Relaxed point defects in OsMg19S20 (Pmmm)

Each is one defect in a periodic cell, named by the atoms that it adds and removes. Nearby atoms may have rearranged, and its site needn't be the most stable one. Unless it was free, the lattice is the bulk crystal's, which may come from another functional.

Mg in place of one S atom (Mg77Os4S79, charge -2, atomic moments summing to 1.6 μB), loosely relaxed in r2SCAN+rVV10:
160
Lattice="7.3399 -7.2952 0 -7.3399 -7.2952 0 0 0 -25.813" pbc="T T T"
Os -3.611 -9.25 -24.944
Mg 1.778 -12.76 -23.531
S -0.03 -14.523 -23.403
Mg 5.471 -9.062 -23.366
S 3.661 -7.272 -23.353
Mg -1.864 -12.71 -23.303
S 3.613 -10.92 -23.258
Mg 1.821 -9.063 -23.308
S 0.008 -7.232 -23.341
Mg -1.875 -5.459 -23.299
Mg 1.836 -5.424 -23.313
S -0.043 -3.62 -23.251
S 0.021 -10.913 -23.198
Mg -1.694 -9.058 -23.182
S -3.7 -7.175 -23.194
S 3.644 -3.704 -23.169
Mg 1.715 -1.765 -23.196
Mg 0.008 -14.507 -20.733
Mg -3.679 -10.903 -20.707
Mg 0.003 -10.921 -20.685
Mg 3.638 -10.914 -20.721
S 1.828 -9.058 -20.662
S 5.5 -9.055 -20.7
Mg 3.663 -7.251 -20.724
Mg -3.7 -7.226 -20.709
Mg -0.013 -7.246 -20.693
Mg -0.02 -3.61 -20.699
S -1.844 -12.752 -20.641
S 1.813 -12.717 -20.622
S -5.542 -9.071 -20.644
S -1.833 -9.063 -20.633
S 1.81 -5.455 -20.646
S -1.834 -5.419 -20.646
S -0.018 -14.561 -18.058
Mg -1.846 -12.737 -18.102
Mg 1.818 -12.731 -18.108
S -3.687 -10.905 -18.079
S -0.016 -10.897 -18.061
S 3.661 -10.895 -18.077
Mg -5.523 -9.075 -18.091
Mg -1.849 -9.077 -18.086
Mg 1.824 -9.076 -18.107
Mg 5.492 -9.072 -18.123
S -3.68 -7.259 -18.06
S -0.017 -7.258 -18.055
S 3.658 -7.258 -18.065
Mg -1.85 -5.43 -18.102
Mg 1.819 -5.439 -18.105
S -0.013 -3.604 -18.07
Mg -0.016 -14.558 -15.507
S -1.851 -12.732 -15.485
S 1.824 -12.731 -15.49
Mg -3.685 -10.91 -15.508
Mg -0.013 -10.909 -15.504
Mg 3.657 -10.905 -15.509
S -5.517 -9.088 -15.481
S -1.851 -9.086 -15.478
S 1.82 -9.087 -15.485
S 5.492 -9.086 -15.484
Mg -3.684 -7.261 -15.502
Mg -0.014 -7.262 -15.503
Mg 3.657 -7.265 -15.507
S -1.851 -5.438 -15.487
S 1.822 -5.436 -15.487
Mg -0.016 -3.612 -15.508
S -0.012 -14.564 -12.909
Mg -1.848 -12.741 -12.912
Mg 1.824 -12.739 -12.909
S -3.684 -10.919 -12.91
S -0.012 -10.915 -12.909
S 3.656 -10.917 -12.907
Mg -5.517 -9.092 -12.907
Mg -1.85 -9.093 -12.906
Mg 1.824 -9.092 -12.912
Mg 5.491 -9.092 -12.911
S -3.683 -7.267 -12.907
S -0.014 -7.269 -12.908
S 3.657 -7.267 -12.908
Mg -1.85 -5.443 -12.91
Mg 1.822 -5.446 -12.911
S -0.012 -3.621 -12.909
Mg -0.009 -14.574 -10.315
S -1.846 -12.747 -10.331
S 1.826 -12.745 -10.323
Mg -3.681 -10.925 -10.322
Mg -0.01 -10.922 -10.318
Mg 3.661 -10.92 -10.313
S -5.514 -9.101 -10.327
S -1.848 -9.101 -10.329
S 1.823 -9.099 -10.331
S 5.494 -9.099 -10.331
Mg -3.682 -7.275 -10.319
Mg -0.013 -7.277 -10.317
Mg 3.66 -7.277 -10.317
S -1.848 -5.451 -10.327
S 1.823 -5.452 -10.329
Mg -0.013 -3.625 -10.314
S -0.011 -10.926 -7.757
S -3.677 -7.283 -7.765
S -0.013 -7.285 -7.759
S 3.662 -7.283 -7.758
S 7.329 -7.292 -7.758
S 3.657 -3.643 -7.758
Mg 1.824 -12.758 -7.707
S 3.666 -10.921 -7.744
Mg -5.516 -9.101 -7.713
Mg -1.847 -9.105 -7.714
Mg 1.827 -9.1 -7.721
Mg 5.499 -9.1 -7.704
Mg -1.845 -5.457 -7.717
Mg 1.817 -5.47 -7.724
Mg 5.503 -5.471 -7.731
S -0.01 -3.632 -7.746
S 1.825 -12.761 -5.183
S -1.842 -9.108 -5.172
S 1.836 -9.091 -5.168
S -1.835 -5.457 -5.168
S 1.811 -5.491 -5.177
S 5.503 -5.491 -5.189
Mg 3.665 -3.655 -5.17
S 1.817 -1.819 -5.161
Mg 0.003 -10.941 -5.142
Mg 3.643 -10.95 -5.112
S 5.503 -9.091 -5.129
Mg -7.309 -7.267 -5.083
Mg -3.689 -7.273 -5.13
Mg -0.026 -7.301 -5.11
Mg 3.666 -7.285 -5.112
Mg -0.009 -3.633 -5.116
S -0.002 -10.931 -2.651
S 3.652 -3.707 -2.689
Mg -1.798 -12.789 -2.577
S 3.611 -10.976 -2.579
S -3.684 -7.276 -2.622
Mg 1.78 -5.508 -2.555
S -0.022 -3.654 -2.579
Mg -5.464 -9.123 -2.496
Mg -1.898 -9.127 -2.473
Mg 1.806 -9.1 -2.536
Mg 5.488 -9.103 -2.487
S -0.03 -7.306 -2.492
S 3.662 -7.289 -2.492
Mg -1.844 -5.49 -2.527
S 0.001 -0.001 -2.447
Mg 1.744 -12.77 -2.316
Mg 3.703 -4.201 -0.217
S -1.501 -9.187 -0.05
Mg -4.037 -6.844 -0.051
Os 0.477 -14.053 -0.031
Mg 0.073 -11.166 -0.017
Mg 3.541 -10.881 -0.01
S 5.269 -9.148 -0.025
S -5.735 -8.864 -0.037
S 1.841 -8.833 -0.019
Os -0.061 -7.319 -0.007
Os 3.716 -7.256 -0.02
S 1.76 -5.668 -0.027
S 5.622 -5.69 -0.033
S -1.789 -5.514 -0.013
Mg -0.067 -3.512 -0.002

Mg in place of one S atom (Mg77Os4S79, charge +1, atomic moments summing to 0.5 μB), loosely relaxed in r2SCAN+rVV10:
160
Lattice="7.3399 -7.2952 0 -7.3399 -7.2952 0 0 0 -25.813" pbc="T T T"
Mg -0.198 -10.523 -25.805
Mg 3.855 -10.453 -25.804
S -0.023 -7.288 -23.352
S 3.694 -7.291 -23.353
S 0.028 -10.944 -23.326
S 3.637 -10.944 -23.334
Mg -1.862 -9.086 -23.254
Mg 1.831 -9.081 -23.273
Mg 5.534 -9.087 -23.254
S -7.298 -7.315 -23.348
S -3.713 -7.317 -23.346
Mg -1.873 -5.507 -23.291
Mg 1.835 -5.516 -23.26
Mg 5.537 -5.506 -23.289
S -0.019 -3.673 -23.327
S 3.687 -3.671 -23.327
Mg 1.835 -1.852 -23.285
Mg -5.51 -5.594 -23.075
S -1.815 -12.772 -20.713
Mg -0.009 -10.917 -20.681
Mg 3.678 -10.919 -20.684
S -1.845 -9.109 -20.705
S 1.836 -9.104 -20.707
Mg -7.326 -7.303 -20.655
Mg -3.686 -7.305 -20.656
Mg -0.007 -7.285 -20.682
Mg 3.679 -7.285 -20.682
S -1.857 -5.478 -20.714
S 1.836 -5.475 -20.705
Mg -0.007 -3.663 -20.687
Mg 3.676 -3.659 -20.685
S -1.823 -1.814 -20.707
S 1.834 -1.84 -20.706
S 1.835 -12.751 -20.635
Mg -1.829 -12.766 -18.09
S 0 -10.937 -18.107
S 3.671 -10.937 -18.108
Mg -1.836 -9.12 -18.079
Mg 1.835 -9.112 -18.09
S -3.672 -7.299 -18.097
S -0.005 -7.293 -18.11
S 3.676 -7.293 -18.109
Mg -1.841 -5.47 -18.09
Mg 1.836 -5.475 -18.086
S -0.002 -3.653 -18.114
S 3.673 -3.652 -18.113
Mg -1.833 -1.824 -18.08
Mg 1.836 -1.834 -18.088
S 0.002 -0.004 -18.097
Mg 1.836 -12.763 -18.047
Mg -0.002 -10.939 -15.496
S -1.836 -9.12 -15.504
S 1.835 -9.118 -15.509
Mg -3.67 -7.3 -15.492
Mg 0 -7.295 -15.498
Mg 3.671 -7.295 -15.497
S -5.505 -5.471 -15.498
S -1.837 -5.474 -15.508
S 1.835 -5.474 -15.508
S 5.508 -5.474 -15.508
Mg -0.001 -3.653 -15.499
Mg 3.671 -3.652 -15.498
Mg -3.667 -3.645 -15.497
S -1.834 -1.824 -15.504
S 1.835 -1.829 -15.508
Mg 0.001 -0.005 -15.492
S 0.001 -10.944 -12.909
Mg -1.835 -9.122 -12.909
Mg 1.835 -9.118 -12.908
S -3.671 -7.299 -12.909
S -0.001 -7.297 -12.909
S 3.672 -7.298 -12.909
Mg -5.504 -5.473 -12.91
Mg -1.836 -5.474 -12.908
Mg 1.835 -5.477 -12.908
Mg 5.506 -5.475 -12.908
S 0.001 -3.652 -12.909
S 3.67 -3.652 -12.909
S -3.671 -3.649 -12.909
Mg -1.835 -1.827 -12.909
Mg 1.836 -1.83 -12.908
S 0.001 -0.003 -12.909
Mg -0.003 -10.942 -10.322
S -1.836 -9.122 -10.311
S 1.835 -9.121 -10.305
Mg -3.67 -7.304 -10.327
Mg 0 -7.298 -10.32
Mg 3.671 -7.298 -10.32
S -5.505 -5.474 -10.317
S -1.837 -5.477 -10.306
S 1.835 -5.476 -10.305
S 5.508 -5.477 -10.306
Mg -0.002 -3.656 -10.319
Mg 3.671 -3.655 -10.319
Mg -3.667 -3.648 -10.322
S -1.834 -1.827 -10.311
S 1.836 -1.833 -10.307
Mg 0 -0.008 -10.327
Mg -5.504 -5.474 -7.773
S 0 -10.942 -7.711
Mg -1.836 -9.126 -7.738
Mg 1.835 -9.118 -7.724
S -3.671 -7.306 -7.721
S -0.005 -7.299 -7.705
S 3.676 -7.299 -7.706
Mg -1.841 -5.476 -7.724
Mg 1.835 -5.481 -7.728
Mg 5.511 -5.476 -7.725
S -0.002 -3.659 -7.702
S 3.672 -3.657 -7.703
S -3.67 -3.647 -7.71
Mg -1.835 -1.832 -7.738
Mg 1.836 -1.839 -7.728
S 0 -0.011 -7.721
S 1.835 -12.758 -5.193
Mg -3.681 -7.316 -5.164
Mg 0.01 -0.017 -5.165
S -1.813 -12.778 -5.099
Mg -0.009 -10.923 -5.135
Mg 3.678 -10.926 -5.132
S -1.843 -9.117 -5.106
S 1.836 -9.113 -5.104
Mg -0.006 -7.291 -5.131
Mg 3.678 -7.291 -5.132
S -1.859 -5.484 -5.097
S 1.836 -5.481 -5.107
Mg -0.007 -3.67 -5.129
Mg 3.676 -3.666 -5.13
S -1.826 -1.823 -5.104
S 1.834 -1.846 -5.109
Mg -5.512 -5.614 -2.775
Mg -1.861 -9.096 -2.558
Mg -1.809 -1.801 -2.557
S 0.036 -10.959 -2.478
S 3.626 -10.96 -2.467
Mg 1.83 -9.088 -2.537
S -7.299 -7.323 -2.469
S -3.714 -7.325 -2.47
S -0.024 -7.296 -2.462
S 3.694 -7.299 -2.462
Mg -1.874 -5.515 -2.518
Mg 1.835 -5.524 -2.55
Mg 5.538 -5.513 -2.521
S -0.022 -3.681 -2.488
S 3.688 -3.678 -2.488
Mg 1.833 -1.861 -2.53
Mg 1.875 -12.497 -0.029
S -5.512 -9.02 -0.002
S -1.936 -8.799 -0.001
S 1.829 -8.756 0.001
S 5.63 -8.791 -0.001
Os -3.942 -7.262 -0.001
Os -7.047 -7.229 -0.002
Os -0.076 -7.214 0
Os 3.751 -7.225 0
S 1.842 -5.666 0.001
S -1.997 -5.641 0.001
S 5.664 -5.636 0.001
Mg -0.034 -3.882 0
Mg 3.694 -3.864 0

Mg in place of one S atom (Mg77Os4S79, charge -1, atomic moments summing to 0.8 μB), loosely relaxed in r2SCAN+rVV10:
160
Lattice="7.3399 -7.2952 0 -7.3399 -7.2952 0 0 0 -25.813" pbc="T T T"
Mg -0.092 -3.532 -25.805
S 1.661 -1.659 -25.806
Os -3.442 -9.308 -24.962
Mg 1.767 -12.758 -23.469
S -0.038 -14.524 -23.402
Mg 5.459 -9.051 -23.354
S 3.652 -7.243 -23.36
Mg -1.878 -12.697 -23.313
S 3.602 -10.913 -23.26
Mg 1.825 -9.054 -23.303
S -0.005 -7.221 -23.346
Mg -1.889 -5.439 -23.28
Mg 1.795 -5.426 -23.305
S -0.055 -3.607 -23.25
S 0.001 -10.904 -23.234
S -3.714 -7.185 -23.175
S 3.554 -3.656 -23.215
Mg 1.72 -1.735 -23.207
Mg -1.694 -9.029 -23.069
Mg -0.008 -14.502 -20.722
S -1.864 -12.719 -20.68
Mg -3.707 -10.878 -20.697
Mg 0.003 -10.913 -20.679
Mg 3.634 -10.9 -20.711
S 1.816 -9.046 -20.676
S 5.492 -9.049 -20.71
Mg -3.712 -7.22 -20.682
Mg -0.012 -7.229 -20.652
Mg 3.661 -7.245 -20.715
S -1.844 -5.416 -20.652
S 1.812 -5.445 -20.662
Mg -0.025 -3.6 -20.688
S 1.805 -12.71 -20.643
S -5.552 -9.057 -20.645
S -1.841 -9.06 -20.6
S -0.025 -14.546 -18.077
Mg -1.856 -12.726 -18.109
Mg 1.812 -12.719 -18.106
S -3.691 -10.896 -18.081
S -0.025 -10.894 -18.065
S 3.658 -10.891 -18.088
Mg -5.533 -9.072 -18.087
Mg -1.854 -9.072 -18.057
Mg 1.819 -9.077 -18.104
Mg 5.488 -9.067 -18.12
S -3.691 -7.254 -18.069
S -0.016 -7.252 -18.056
S 3.651 -7.253 -18.08
Mg -1.856 -5.428 -18.094
Mg 1.819 -5.428 -18.101
S -0.021 -3.602 -18.073
Mg -0.021 -14.554 -15.507
S -1.853 -12.727 -15.498
S 1.818 -12.73 -15.496
Mg -3.69 -10.909 -15.502
Mg -0.013 -10.908 -15.499
Mg 3.652 -10.905 -15.507
S -5.521 -9.083 -15.491
S -1.854 -9.085 -15.481
S 1.82 -9.082 -15.495
S 5.487 -9.085 -15.497
Mg -3.688 -7.256 -15.499
Mg -0.016 -7.259 -15.494
Mg 3.657 -7.26 -15.507
S -1.852 -5.433 -15.492
S 1.818 -5.435 -15.496
Mg -0.017 -3.609 -15.501
S -0.013 -14.561 -12.909
Mg -1.85 -12.74 -12.918
Mg 1.823 -12.738 -12.911
S -3.684 -10.915 -12.909
S -0.014 -10.917 -12.909
S 3.655 -10.915 -12.91
Mg -5.522 -9.093 -12.912
Mg -1.849 -9.093 -12.907
Mg 1.821 -9.093 -12.915
Mg 5.492 -9.092 -12.914
S -3.685 -7.268 -12.906
S -0.015 -7.267 -12.907
S 3.655 -7.268 -12.911
Mg -1.851 -5.442 -12.91
Mg 1.822 -5.443 -12.915
S -0.014 -3.622 -12.909
Mg -0.009 -14.575 -10.313
S -1.845 -12.747 -10.336
S 1.823 -12.746 -10.327
Mg -3.682 -10.927 -10.322
Mg -0.01 -10.923 -10.319
Mg 3.659 -10.925 -10.313
S -5.514 -9.103 -10.333
S -1.849 -9.102 -10.334
S 1.824 -9.1 -10.333
S 5.492 -9.101 -10.329
Mg -3.684 -7.273 -10.313
Mg -0.014 -7.278 -10.319
Mg 3.66 -7.277 -10.319
S -1.846 -5.451 -10.329
S 1.821 -5.452 -10.334
Mg -0.014 -3.625 -10.316
S -0.013 -7.287 -7.756
S 3.659 -3.644 -7.751
Mg 1.826 -12.759 -7.711
S -0.01 -10.93 -7.75
S 3.666 -10.925 -7.732
Mg -1.846 -9.107 -7.728
Mg 1.827 -9.105 -7.729
Mg 5.5 -9.105 -7.708
S -3.68 -7.287 -7.747
S 3.662 -7.287 -7.749
S 7.331 -7.291 -7.743
Mg -1.848 -5.461 -7.722
Mg 1.818 -5.47 -7.736
Mg 5.504 -5.471 -7.741
S -0.012 -3.638 -7.742
Mg 1.822 -1.811 -7.724
S 1.824 -12.765 -5.165
S -1.845 -9.113 -5.169
S 1.836 -9.093 -5.16
S -1.836 -5.466 -5.157
S 1.808 -5.498 -5.174
S 5.512 -5.494 -5.183
Mg 3.662 -3.665 -5.179
S 1.822 -1.828 -5.16
Mg 3.648 -10.951 -5.114
Mg 0.006 -10.943 -5.145
S 5.505 -9.096 -5.117
Mg -7.309 -7.281 -5.1
Mg -3.693 -7.279 -5.13
Mg -0.026 -7.303 -5.145
Mg 3.671 -7.288 -5.128
Mg -0.012 -3.638 -5.124
S 3.659 -3.709 -2.684
S 3.612 -10.98 -2.564
S -0.012 -10.936 -2.627
Mg 1.816 -9.106 -2.552
S -3.681 -7.292 -2.612
Mg 1.787 -5.513 -2.58
Mg 5.549 -5.521 -2.597
S -0.014 -3.655 -2.562
Mg -5.471 -9.129 -2.515
Mg -1.896 -9.136 -2.534
Mg 5.489 -9.108 -2.491
S -0.027 -7.308 -2.498
S 3.668 -7.295 -2.493
Mg -1.849 -5.49 -2.532
Mg 1.758 -12.794 -2.368
S 0.023 -0.024 -2.423
Mg 3.75 -4.247 -0.248
Mg 0.124 -11.22 -0.04
Mg 3.569 -10.884 -0.006
S -1.463 -9.087 -0.026
S 5.277 -9.144 -0.019
S 1.86 -8.847 -0.023
Os -0.031 -7.319 -0.006
Os 3.717 -7.243 -0.025
Os -6.847 -6.825 -0.006
Mg -4.065 -6.841 -0.023
S 5.67 -5.723 -0.038
S 1.785 -5.636 -0.033
S -1.787 -5.536 0

Mg in place of one S atom (Mg77Os4S79, charge -3, atomic moments summing to 0.8 μB), relaxed in r2SCAN+rVV10:
160
Lattice="7.3399 -7.2952 0 -7.3399 -7.2952 0 0 0 -25.813" pbc="T T T"
Mg 0.022 -10.819 -25.731
Mg 0.394 -3.339 -25.722
Os -4.208 -9.307 -25.013
Mg 1.649 -12.839 -23.642
Mg 5.417 -9.104 -23.368
Mg -1.886 -9.076 -23.266
Mg 1.798 -9.105 -23.272
S -0.058 -7.283 -23.337
S 3.608 -7.293 -23.331
Mg 1.793 -5.466 -23.308
Mg 5.51 -5.484 -23.339
Mg -1.923 -5.45 -23.31
S 3.673 -3.733 -23.26
S 3.565 -10.961 -23.221
S -3.711 -7.242 -23.17
S -0.068 -3.661 -23.193
S -0.071 -10.862 -23.138
S 7.172 -7.295 -22.998
Mg 1.556 -1.704 -23.009
Mg 3.584 -10.962 -20.714
Mg -0.04 -10.94 -20.664
Mg -0.061 -7.288 -20.717
Mg 3.646 -7.287 -20.718
Mg -3.736 -7.245 -20.687
Mg -0.069 -3.643 -20.661
Mg 3.63 -3.63 -20.723
S 1.774 -12.748 -20.558
S -1.888 -9.087 -20.608
S 1.789 -9.072 -20.623
S 5.414 -9.141 -20.598
Mg 7.253 -7.25 -20.592
S -1.866 -5.463 -20.611
S 1.783 -5.483 -20.646
S 5.412 -5.437 -20.582
S 1.797 -1.839 -20.545
Mg 1.794 -12.75 -18.081
Mg -1.881 -9.1 -18.087
Mg 1.8 -9.1 -18.091
Mg 5.446 -9.119 -18.088
Mg -1.875 -5.46 -18.085
Mg 1.799 -5.466 -18.104
Mg 5.45 -5.449 -18.075
S -0.046 -10.917 -18.029
S 3.626 -10.932 -18.024
S -3.708 -7.284 -18.023
S -0.038 -7.28 -18.039
S 3.626 -7.281 -18.033
S 7.287 -7.292 -18.013
S -0.036 -3.641 -18.029
S 3.621 -3.632 -18.028
Mg 1.8 -1.814 -18.041
S 1.804 -12.753 -15.463
Mg -0.027 -10.925 -15.496
Mg 3.643 -10.929 -15.496
S -1.863 -9.104 -15.464
S 1.808 -9.104 -15.465
S 5.48 -9.107 -15.463
Mg -3.695 -7.28 -15.493
Mg -0.025 -7.281 -15.501
Mg 3.641 -7.283 -15.499
Mg 7.308 -7.281 -15.482
S -1.862 -5.458 -15.463
S 1.808 -5.458 -15.467
S 5.478 -5.456 -15.462
Mg -0.029 -3.639 -15.491
Mg 3.642 -3.635 -15.496
S 1.805 -1.809 -15.453
Mg 1.823 -12.752 -12.909
S -0.012 -10.928 -12.906
S 3.656 -10.928 -12.904
Mg -5.518 -9.104 -12.898
Mg -1.847 -9.105 -12.91
Mg 1.822 -9.102 -12.908
Mg 5.491 -9.107 -12.904
S -3.681 -7.28 -12.904
S -0.014 -7.281 -12.905
S 3.659 -7.281 -12.904
S 7.326 -7.28 -12.9
Mg -1.847 -5.454 -12.904
Mg 1.821 -5.46 -12.909
Mg 5.49 -5.456 -12.906
S -0.011 -3.632 -12.899
S 3.657 -3.633 -12.905
Mg 0.002 -14.579 -10.321
S -1.831 -12.751 -10.345
S 1.836 -12.75 -10.349
Mg -3.672 -10.932 -10.325
Mg 0.003 -10.924 -10.326
Mg 3.673 -10.927 -10.32
S -5.5 -9.102 -10.341
S -1.836 -9.105 -10.347
S 1.837 -9.104 -10.344
S 5.506 -9.103 -10.339
Mg -3.666 -7.274 -10.324
Mg 0.001 -7.279 -10.319
Mg 3.67 -7.279 -10.316
S -1.833 -5.453 -10.341
S 1.834 -5.457 -10.345
Mg 0.003 -3.63 -10.311
S -3.66 -10.935 -7.791
S 0.02 -10.926 -7.788
S 3.687 -10.923 -7.78
S -7.318 -7.282 -7.787
S -3.648 -7.27 -7.788
S 0.013 -7.277 -7.782
S 3.68 -7.278 -7.777
S 0.019 -3.63 -7.769
Mg -1.823 -12.757 -7.743
Mg -5.484 -9.109 -7.726
Mg -1.818 -9.103 -7.747
Mg 1.851 -9.092 -7.729
Mg 5.519 -9.102 -7.718
Mg -5.485 -5.45 -7.748
Mg 1.842 -5.463 -7.724
Mg -1.805 -5.445 -7.719
S -1.824 -12.753 -5.241
Mg -3.644 -10.944 -5.174
Mg 0.02 -10.915 -5.164
S -5.455 -9.118 -5.214
S -1.808 -9.1 -5.247
S 1.868 -9.065 -5.198
Mg -7.305 -7.28 -5.175
Mg -3.63 -7.276 -5.177
S 1.838 -5.488 -5.184
S -5.463 -5.439 -5.241
S -1.767 -5.433 -5.184
S -1.817 -1.812 -5.201
Mg -0.002 -7.296 -5.111
Mg 3.721 -7.28 -5.095
Mg -3.638 -3.621 -5.147
Mg 0.047 -3.594 -5.088
S 0.02 -10.852 -2.692
S -7.318 -7.276 -2.746
S -3.536 -7.301 -2.713
S 3.717 -3.71 -2.689
S -3.617 -3.612 -2.657
Mg -1.682 -12.78 -2.561
Mg 1.833 -5.492 -2.563
Mg -5.406 -5.437 -2.61
Mg -1.815 -9.126 -2.531
Mg 1.874 -9.088 -2.546
S 0.012 -7.285 -2.493
S 3.706 -7.269 -2.486
Mg -1.76 -5.41 -2.505
S 0.104 -3.585 -2.523
Mg -5.383 -9.045 -2.434
Mg 5.578 -9.043 -2.417
Os 0.95 -13.321 -0.311
Mg -3.776 -6.824 -0.158
Mg 3.725 -4.269 -0.221
Mg 3.15 -11.169 -0.062
S -5.86 -8.203 -0.101
S -1.608 -12.967 -0.028
S 5.218 -9.259 0.001
S -1.828 -9.184 -0.029
S 1.848 -8.864 -0.011
Os -0.1 -7.389 -0.006
Os 3.735 -7.282 0.001
S 1.727 -5.794 -0.02
S -1.68 -5.504 -0.008

Os in place of one S atom (Mg76Os5S79, charge -2, atomic moments summing to 1.7 μB), loosely relaxed in r2SCAN+rVV10:
160
Lattice="7.3399 -7.2952 0 -7.3399 -7.2952 0 0 0 -25.813" pbc="T T T"
Mg -1.809 -12.767 -23.317
Mg 1.836 -12.653 -23.337
Mg -5.506 -9.067 -23.318
Mg -1.804 -9.107 -23.329
Mg 1.832 -9.105 -23.31
Mg 5.469 -9.108 -23.329
S -3.605 -7.343 -23.333
S 0.003 -7.281 -23.337
S 3.661 -7.281 -23.337
S 7.273 -7.344 -23.333
Mg -1.865 -5.468 -23.317
Mg 1.832 -5.493 -23.316
S 0.009 -3.658 -23.282
S 3.658 -3.659 -23.282
S -0.031 -10.905 -23.138
S 3.698 -10.904 -23.138
Mg -3.666 -10.934 -20.726
Mg -0.001 -10.929 -20.678
Mg 3.67 -10.929 -20.677
S -5.504 -9.107 -20.682
Mg -3.661 -7.283 -20.739
Mg -0.004 -7.292 -20.732
Mg 3.674 -7.29 -20.733
Mg 7.331 -7.285 -20.738
S -5.505 -5.493 -20.67
S -1.821 -5.473 -20.657
S 1.834 -5.466 -20.67
S 5.491 -5.473 -20.657
Mg -0.005 -3.637 -20.726
S -1.848 -9.097 -20.642
S 1.835 -9.083 -20.643
S 5.518 -9.097 -20.642
S 0.003 -14.579 -18.073
S -3.674 -10.932 -18.08
S 0.002 -10.936 -18.074
S 3.668 -10.935 -18.074
Mg -5.506 -9.106 -18.118
Mg -1.838 -9.103 -18.109
Mg 1.834 -9.099 -18.105
Mg 5.51 -9.103 -18.109
S -3.673 -7.284 -18.074
S 0.001 -7.283 -18.069
S 3.669 -7.283 -18.069
Mg -5.504 -5.471 -18.115
Mg -1.832 -5.466 -18.111
Mg 1.836 -5.464 -18.114
Mg 5.5 -5.466 -18.111
S 0.003 -3.638 -18.08
Mg 0.001 -14.58 -15.51
S -1.835 -12.755 -15.49
S 1.834 -12.755 -15.489
Mg -3.672 -10.933 -15.51
Mg 0 -10.932 -15.506
Mg 3.669 -10.934 -15.506
S -5.505 -9.109 -15.491
S -1.835 -9.11 -15.491
S 1.835 -9.11 -15.489
S 5.504 -9.11 -15.491
Mg -3.671 -7.283 -15.511
Mg 0 -7.284 -15.509
Mg 3.67 -7.282 -15.509
S -1.836 -5.46 -15.49
S 1.834 -5.46 -15.489
Mg 0.001 -3.636 -15.51
S -0.001 -14.58 -12.908
Mg -1.837 -12.756 -12.909
Mg 1.835 -12.757 -12.909
S -3.67 -10.932 -12.908
S -0.001 -10.932 -12.908
S 3.67 -10.932 -12.908
Mg -5.506 -9.109 -12.908
Mg -1.836 -9.109 -12.908
Mg 1.834 -9.108 -12.909
Mg 5.506 -9.108 -12.908
S -3.67 -7.285 -12.908
S -0.001 -7.285 -12.908
S 3.67 -7.285 -12.908
Mg -1.836 -5.461 -12.909
Mg 1.835 -5.46 -12.909
S -0.001 -3.637 -12.908
Mg 0.001 -14.58 -10.306
S -1.835 -12.755 -10.326
S 1.834 -12.755 -10.329
Mg -3.672 -10.933 -10.306
Mg 0 -10.932 -10.311
Mg 3.669 -10.934 -10.311
S -5.505 -9.109 -10.325
S -1.836 -9.11 -10.324
S 1.835 -9.11 -10.328
S 5.504 -9.11 -10.324
Mg -3.672 -7.283 -10.306
Mg -0.001 -7.284 -10.308
Mg 3.669 -7.283 -10.308
S -1.836 -5.46 -10.326
S 1.834 -5.46 -10.328
Mg 0.001 -3.636 -10.306
S 0.002 -14.578 -7.743
S -3.675 -10.932 -7.737
S 0.001 -10.936 -7.743
S 3.667 -10.935 -7.743
Mg -5.507 -9.106 -7.698
Mg -1.839 -9.103 -7.708
Mg 1.833 -9.098 -7.712
Mg 5.509 -9.103 -7.708
S -3.674 -7.283 -7.743
S -0.001 -7.283 -7.749
S 3.669 -7.283 -7.748
Mg -5.505 -5.47 -7.703
Mg -1.832 -5.466 -7.705
Mg 1.835 -5.464 -7.702
Mg 5.499 -5.465 -7.705
S 0.003 -3.637 -7.737
S -1.849 -9.096 -5.175
S 1.834 -9.082 -5.175
S 5.518 -9.096 -5.175
S -5.505 -5.492 -5.15
S -1.821 -5.472 -5.16
S 5.49 -5.473 -5.16
Mg -0.009 -14.58 -5.077
Mg -3.667 -10.934 -5.091
Mg -0.001 -10.928 -5.139
Mg 3.67 -10.928 -5.139
S -5.505 -9.107 -5.135
Mg -3.661 -7.282 -5.077
Mg -0.004 -7.291 -5.085
Mg 3.674 -7.29 -5.084
S 1.834 -5.465 -5.147
Mg -0.005 -3.636 -5.091
S -0.031 -10.904 -2.678
S 3.697 -10.902 -2.678
Mg -1.809 -12.766 -2.5
Mg 1.836 -12.651 -2.482
Mg -5.506 -9.066 -2.498
Mg -1.804 -9.107 -2.486
Mg 1.832 -9.104 -2.507
Mg 5.469 -9.107 -2.486
S -3.604 -7.343 -2.482
S 0.003 -7.28 -2.48
S 3.661 -7.28 -2.48
S 7.272 -7.344 -2.482
Mg -1.866 -5.467 -2.499
Mg 1.832 -5.491 -2.499
S 0.009 -3.657 -2.536
S 3.658 -3.658 -2.536
Mg 0.292 -11.095 -0.002
Mg 3.375 -11.088 -0.001
Mg -3.602 -10.89 -0.002
S -1.596 -9.267 -0.001
S 5.268 -9.265 -0.002
S -5.505 -9.031 -0.002
S 1.836 -8.902 -0.002
Os -3.538 -7.284 -0.001
Os -0.008 -7.304 -0.001
Os 3.678 -7.302 -0.001
Os 7.21 -7.281 0
Os -5.503 -5.963 -0.004
S -1.782 -5.726 -0.002
S 1.834 -5.716 -0.002
S 5.452 -5.724 -0.002
Mg -0.068 -3.596 -0.002
